Relaxed crystal structures

AgPSe (Pnma), relaxed in r2SCAN+rVV10:
{"group": "Pnma", "cell": {"a": 12.372, "b": 3.615, "c": 5.999}, "sites": [["Ag", "4c", 0.1386, 0.25, 0.0966], ["P", "4c", 0.0027, 0.25, 0.3796], ["Se", "4c", 0.3377, 0.25, 0.2722]]}

AgSbTe (P21/m), relaxed in r2SCAN+rVV10:
{"group": "P2_1/m", "cell": {"a": 4.752, "b": 4.623, "c": 8.002, "beta": 90.92}, "sites": [["Ag", "2e", 0.8642, 0.25, 0.5452], ["Sb", "2e", 0.1883, 0.25, -0.0242], ["Te", "2e", 0.3522, 0.25, 0.3167]]}

AgSbTe (P2/c), relaxed in r2SCAN+rVV10:
{"group": "P2/c", "cell": {"a": 7.844, "b": 7.034, "c": 6.643, "beta": 89.14}, "sites": [["Ag", "2f", 0.5, 0.0481, 0.25], ["Ag", "2f", 0.5, 0.4418, 0.25], ["Sb", "4g", -0.0303, 0.1972, 0.037], ["Te", "4g", 0.3198, 0.2541, -0.0582]]}

AgSbTe (P-1), relaxed in r2SCAN+rVV10:
{"group": "P-1", "cell": {"a": 7.854, "b": 6.836, "c": 6.718, "alpha": 90.33, "beta": 89.6, "gamma": 88.42}, "sites": [["Ag", "2i", 0.4679, 0.0539, 0.3017], ["Ag", "2i", 0.5457, 0.4366, 0.1997], ["Sb", "2i", -0.0247, 0.2056, 0.0404], ["Sb", "2i", 0.0318, 0.2005, 0.4641], ["Te", "2i", 0.3262, 0.2173, -0.0527], ["Te", "2i", 0.684, 0.2898, 0.5561]]}

AgSbTe (P-3m1), relaxed in r2SCAN+rVV10:
{"group": "P-3m1", "cell": {"a": 4.422, "c": 29.675}, "sites": [["Ag", "2d", "1/3", "2/3", -0.0257], ["Ag", "2c", 0, 0, 0.1157], ["Ag", "2d", "1/3", "2/3", 0.1676], ["Sb", "2d", "1/3", "2/3", -0.2764], ["Sb", "2c", 0, 0, 0.4124], ["Sb", "2d", "1/3", "2/3", -0.4619], ["Te", "2d", "1/3", "2/3", 0.0706], ["Te", "2c", 0, 0, 0.2109], ["Te", "2d", "1/3", "2/3", 0.3298]]}

AgSbTe (P3m1), relaxed in r2SCAN+rVV10:
{"group": "P3m1", "cell": {"a": 4.431, "c": 15.322}, "sites": [["Ag", "1a", 0, 0, 0.086], ["Ag", "1b", "1/3", "2/3", 0.183], ["Ag", "1c", "2/3", "1/3", 0.9258], ["Sb", "1c", "2/3", "1/3", 0.3963], ["Sb", "1a", 0, 0, 0.6553], ["Sb", "1c", "2/3", "1/3", 0.7499], ["Te", "1b", "1/3", "2/3", -0.0005], ["Te", "1a", 0, 0, 0.2727], ["Te", "1b", "1/3", "2/3", 0.5006]]}

AgSbTe (P21/c), relaxed in r2SCAN+rVV10:
{"group": "P2_1/c", "cell": {"a": 8.676, "b": 4.428, "c": 8.682, "beta": 91.32}, "sites": [["Ag", "4e", 0.147, 0.1372, 0.4318], ["Sb", "4e", 0.4968, 0.7389, 0.6402], ["Te", "4e", 0.1728, 0.6119, 0.6394]]}

AgSbSe (P21/c), relaxed in r2SCAN:
{"group": "P2_1/c", "cell": {"a": 8.231, "b": 4.324, "c": 8.601, "beta": 92.66}, "sites": [["Ag", "4e", 0.1432, 0.1519, 0.4238], ["Sb", "4e", 0.4859, 0.7327, 0.6392], ["Se", "4e", 0.1733, 0.5891, 0.6421]]}

AgSbSe (P21/c), relaxed in r2SCAN+rVV10:
{"group": "P2_1/c", "cell": {"a": 8.154, "b": 4.286, "c": 8.529, "beta": 92.32}, "sites": [["Ag", "4e", 0.1441, 0.1465, 0.4246], ["Sb", "4e", 0.4888, 0.7356, 0.6377], ["Se", "4e", 0.1726, 0.5955, 0.6403]]}

AgSbSe (P-3m1), relaxed in r2SCAN+rVV10:
{"group": "P-3m1", "cell": {"a": 4.258, "c": 28.723}, "sites": [["Ag", "2d", "1/3", "2/3", -0.0273], ["Ag", "2c", 0, 0, 0.1109], ["Ag", "2d", "1/3", "2/3", 0.1658], ["Sb", "2d", "1/3", "2/3", -0.2682], ["Sb", "2c", 0, 0, 0.404], ["Sb", "2d", "1/3", "2/3", -0.4575], ["Se", "2d", "1/3", "2/3", 0.069], ["Se", "2c", 0, 0, 0.2064], ["Se", "2d", "1/3", "2/3", 0.3171]]}

AgSbSe (P-1), relaxed in r2SCAN+rVV10:
{"group": "P-1", "cell": {"a": 7.454, "b": 6.528, "c": 6.561, "alpha": 91.59, "beta": 88.58, "gamma": 87.82}, "sites": [["Ag", "2i", 0.4806, 0.0454, 0.2943], ["Ag", "2i", 0.5593, 0.4496, 0.2044], ["Sb", "2i", -0.0159, 0.219, 0.0396], ["Sb", "2i", 0.0195, 0.2156, 0.4764], ["Se", "2i", 0.3297, 0.2193, -0.0319], ["Se", "2i", 0.6756, 0.285, 0.5482]]}

AgSbSe (P21/c), relaxed in r2SCAN+rVV10:
{"group": "P2_1/c", "cell": {"a": 7.902, "b": 6.135, "c": 6.415, "beta": 92.82}, "sites": [["Ag", "4e", 0.092, 0.2015, 0.0128], ["Sb", "4e", 0.4946, 0.017, 0.2227], ["Se", "4e", 0.1758, 0.5505, 0.2143]]}

AgSbSe (Pbca), relaxed in r2SCAN+rVV10:
{"group": "Pbca", "cell": {"a": 6.208, "b": 12.478, "c": 7.943}, "sites": [["Ag", "8c", 0.2441, 0.1417, 0.0099], ["Sb", "8c", 0.1484, 0.5607, 0.3893], ["Se", "8c", 0.1332, 0.1666, 0.6101]]}
